Relaxed surfaces of MnNiCo3Al5 (R3m)

Miller indices refer to the conventional cell with roughly a = 4.1 Å, c = 25.1 Å. A slab's termination, or an adsorbate's site, needn't be the most stable one. Unless it was free, the lattice is the bulk crystal's, which may come from another functional.

A (0001) slab (20 Al, 12 Co, 4 Mn and 4 Ni atoms, net moment 22.5 μB), relaxed in r2SCAN with the first 20 atoms held:
40
Lattice="4.0789 0 0 0 7.0648 0 0 0 31.0463" pbc="T T F"
Al 2.039 1.177 11.397
Al 0 4.71 11.397
Co 0 0 12.177
Co 2.039 3.532 12.177
Al 0 2.355 12.947
Al 2.039 5.887 12.947
Co 2.039 1.177 13.967
Co 0 4.71 13.967
Al 0 0 14.578
Al 2.039 3.532 14.578
Mn 0 2.355 15.523
Mn 2.039 5.887 15.523
Al 2.039 1.177 16.495
Al 0 4.71 16.495
Ni 0 0 17.208
Ni 2.039 3.532 17.208
Al 0 2.355 18.165
Al 2.039 5.887 18.165
Co 2.039 1.177 18.912
Co 0 4.71 18.912
Mn 0 0.022 7.26
Al 0 2.504 8.12
Al 2.039 5.672 8.064
Ni 2.039 1.107 8.759
Ni 0 4.769 8.936
Al 2.039 3.509 9.728
Al 0 0.015 9.825
Co 0 2.365 10.517
Co 2.039 5.878 10.515
Al 2.039 3.539 19.744
Al 0 7.059 19.804
Co 0 2.365 20.537
Co 2.039 5.873 20.585
Al 2.039 1.175 21.285
Al 0 4.723 21.421
Co 2.039 3.468 22.138
Co 0 0.101 22.376
Al 0 2.559 22.984
Al 2.039 5.673 23.015
Mn 2.039 1.068 23.796

A (0001) slab (10 Al, 6 Co, 2 Mn and 2 Ni atoms, net moment 11.6 μB), relaxed in r2SCAN with the first 8 atoms held:
20
Lattice="4.0789 0 0 -2.0394 3.5324 0 0 0 30.0742" pbc="T T F"
Al 0 0 11.975
Co 0 2.355 12.995
Al 2.039 1.177 13.606
Mn 0 0 14.551
Al 0 2.355 15.523
Ni 2.039 1.177 16.236
Al 0 0 17.193
Co 0 2.355 17.939
Al 0 0 7.189
Ni 0 2.355 8.025
Al 2.039 1.177 8.704
Co 0 0 9.59
Al 0 2.355 10.432
Co 2.039 1.177 11.185
Al 2.039 1.177 18.82
Co 0 0 19.583
Al 0 2.355 20.348
Co 2.039 1.177 21.492
Al 0 0 21.936
Mn 0 2.355 22.954

A (11-20) slab (25 Al, 15 Co, 5 Mn and 5 Ni atoms, net moment 29.9 μB), relaxed in r2SCAN:
50
Lattice="7.0648 0 0 2.3549 8.3831 0 0 0 22.4377" pbc="T T F"
Al 2.475 0.93 6.918
Mn 2.42 8.377 6.858
Al 7.034 7.487 6.982
Al 7.076 2.635 7.158
Co 2.362 3.317 7.217
Al 4.713 4.217 7.194
Co 7.053 5.073 7.214
Al 2.335 5.774 7.194
Co 4.674 6.785 7.245
Ni 4.771 1.67 7.252
Al 5.931 0.878 9.115
Al 3.449 7.448 9.147
Mn 5.845 8.334 9.094
Ni 1.219 1.644 9.216
Al 3.554 2.592 9.191
Co 5.898 3.337 9.23
Al 8.235 4.216 9.187
Co 3.517 5.02 9.233
Al 5.863 5.776 9.198
Co 8.184 6.77 9.233
Al 2.387 0.899 11.219
Ni 4.754 1.636 11.219
Al 7.093 2.591 11.219
Co 2.368 3.35 11.219
Al 4.702 4.213 11.219
Co 7.039 5.003 11.219
Al 2.314 5.783 11.219
Co 4.653 6.773 11.219
Al 6.997 7.439 11.219
Mn 9.393 8.355 11.219
Ni 1.219 1.644 13.222
Al 3.554 2.592 13.247
Co 5.898 3.337 13.208
Co 3.517 5.02 13.205
Al 5.863 5.776 13.24
Co 8.184 6.77 13.205
Al 5.931 0.878 13.323
Al 8.235 4.216 13.251
Al 3.449 7.448 13.291
Mn 5.845 8.334 13.344
Ni 4.771 1.67 15.185
Co 2.362 3.317 15.22
Al 4.713 4.217 15.244
Co 7.053 5.073 15.224
Al 2.335 5.774 15.244
Co 4.674 6.785 15.193
Al 7.076 2.635 15.28
Al 2.475 0.93 15.52
Al 7.034 7.487 15.455
Mn 2.42 8.377 15.58

A (1 0 -1 10) slab (25 Al, 15 Co, 5 Mn and 5 Ni atoms, net moment 29.8 μB), relaxed in r2SCAN with the first 10 atoms held:
50
Lattice="4.0789 0 0 0 14.4541 0 0 0 22.6712" pbc="T T F"
Co 2.039 2.982 11.248
Al 0 7.326 11.237
Al 0 10.213 11.243
Co 2.039 0.025 11.341
Mn 2.039 5.803 11.346
Ni 2.039 8.698 11.34
Co 2.039 11.605 11.318
Al 0 13.068 11.293
Al 0 1.431 11.396
Al 0 4.295 11.434
Mn 2.039 0.044 7.046
Al 0 1.604 7.055
Al 0 4.441 7.121
Al 0 7.313 7.239
Co 2.039 5.856 7.251
Co 2.039 8.767 7.278
Al 0 10.174 7.283
Co 2.039 11.65 7.292
Al 0 12.951 7.313
Ni 2.039 2.91 7.403
Al 2.039 4.462 9.201
Al 2.039 7.347 9.191
Co 0 0.07 9.268
Al 2.039 1.365 9.334
Mn 0 2.902 9.285
Ni 0 5.822 9.346
Co 0 8.746 9.306
Al 2.039 10.195 9.257
Co 0 11.62 9.33
Al 2.039 13.03 9.31
Co 0 0.023 13.331
Al 2.039 1.49 13.333
Co 0 2.887 13.345
Co 0 5.839 13.255
Al 2.039 10.253 13.313
Al 2.039 13.073 13.316
Al 2.039 4.295 13.441
Mn 0 8.712 13.439
Ni 0 11.602 13.354
Al 2.039 7.162 13.47
Co 2.039 8.763 15.239
Ni 2.039 0.007 15.281
Co 2.039 2.862 15.347
Al 0 1.468 15.375
Al 0 4.333 15.367
Co 2.039 5.756 15.39
Al 0 13.161 15.403
Al 0 7.163 15.511
Al 0 10.039 15.648
Mn 2.039 11.577 15.603

A (11-23) slab (30 Al, 18 Co, 6 Mn and 6 Ni atoms, net moment 34.9 μB), relaxed in r2SCAN with the first 22 atoms held:
60
Lattice="7.0648 0 0 -1.1775 8.6277 0 0 0 25.94" pbc="T T F"
Mn 5.887 6.669 10.873
Al 1.177 7.613 11.103
Ni 3.532 8.305 11.272
Al 0 0.608 11.498
Co 2.355 1.333 11.674
Al 4.71 2.178 11.88
Co 0 2.935 12.064
Al 2.355 3.683 12.246
Co 4.71 4.675 12.487
Al 0 5.268 12.632
Mn 2.355 6.186 12.855
Al 4.71 7.131 13.085
Ni 0 7.823 13.253
Al 3.532 0.126 13.48
Co 5.887 0.851 13.656
Al 1.177 1.696 13.862
Co 3.532 2.453 14.046
Al 5.887 3.201 14.228
Co 1.177 4.193 14.469
Al 3.532 4.786 14.613
Mn 5.887 5.704 14.837
Al 1.177 6.649 15.067
Al 2.283 0.064 7.158
Ni 4.583 0.76 7.545
Al -0.01 1.588 7.575
Co 2.307 2.311 7.789
Al 4.693 3.15 7.955
Co -0.022 3.941 8.192
Al 2.324 4.65 8.353
Al -0.016 6.348 8.537
Co 4.689 5.569 8.629
Mn 2.449 7.192 8.723
Al 4.824 8.047 8.92
Ni 1.2 0.182 9.377
Al 3.513 1.104 9.58
Co 5.888 1.777 9.723
Al 1.163 2.672 9.918
Co 3.53 3.447 10.139
Al 5.886 4.158 10.286
Co 1.148 5.176 10.529
Al 3.489 5.81 10.654
Ni 3.57 7.288 15.239
Al 5.894 8.276 15.457
Co 2.36 0.374 15.603
Al 4.733 1.182 15.824
Co -0.007 2.004 15.999
Al 2.357 2.729 16.153
Co 4.688 3.667 16.387
Al -0.056 4.341 16.655
Mn 2.35 5.227 16.919
Ni 0.042 6.906 17.143
Al 4.81 6.073 17.237
Al 2.374 7.795 17.449
Co 4.743 8.516 17.565
Al 1.231 0.721 17.79
Co 3.609 1.524 17.917
Al 5.936 2.322 18.166
Co 1.27 3.156 18.235
Al 3.556 3.742 18.582
Mn 0.623 5.391 19.022

A (10-17) slab (25 Al, 15 Co, 5 Mn and 5 Ni atoms, net moment 29.4 μB), relaxed in r2SCAN with the first 18 atoms held:
50
Lattice="4.0789 0 0 -2.0394 11.7564 0 0 0 26.5809" pbc="T T F"
Ni 0 2.83 11.169
Al 2.039 4.338 11.338
Co 0 5.696 11.654
Al 2.039 7.141 11.884
Co 0 8.522 12.178
Al 2.039 9.897 12.477
Co 0 11.45 12.602
Al 0 0.954 13.013
Mn 2.039 2.454 13.19
Al 0 3.973 13.348
Ni 2.039 5.306 13.688
Al 0 6.814 13.857
Co 2.039 8.172 14.173
Al 0 9.617 14.403
Co 2.039 10.998 14.697
Al 2.039 0.617 14.996
Co 0 2.17 15.12
Al 2.039 3.431 15.532
Co 0 3.783 7.277
Al 2.039 5.111 7.425
Co 0 6.458 7.757
Al 2.039 7.739 7.932
Mn 0 9.27 7.99
Al 2.039 10.789 8.224
Ni 2.039 0.235 8.793
Al 0 1.804 8.756
Co 2.039 3.22 9.058
Al 0 4.69 9.466
Co 2.039 6.074 9.71
Al 0 7.461 9.951
Co 2.039 8.931 10.139
Al 0 10.193 10.453
Mn 2.039 11.717 10.639
Al 2.039 1.517 10.816
Mn 0 4.964 15.796
Al 2.039 6.474 15.876
Ni 0 7.789 16.188
Al 2.039 9.253 16.393
Co 0 10.639 16.664
Al 0 0.327 16.893
Co 2.039 1.705 17.151
Al 0 3.088 17.536
Co 2.039 4.681 17.592
Al 0 5.754 18.312
Mn 2.039 7.326 18.327
Al 0 8.953 18.469
Ni 2.039 10.277 18.563
Al 0 11.69 18.923
Co 0 1.286 19.099
Al 2.039 2.775 19.3
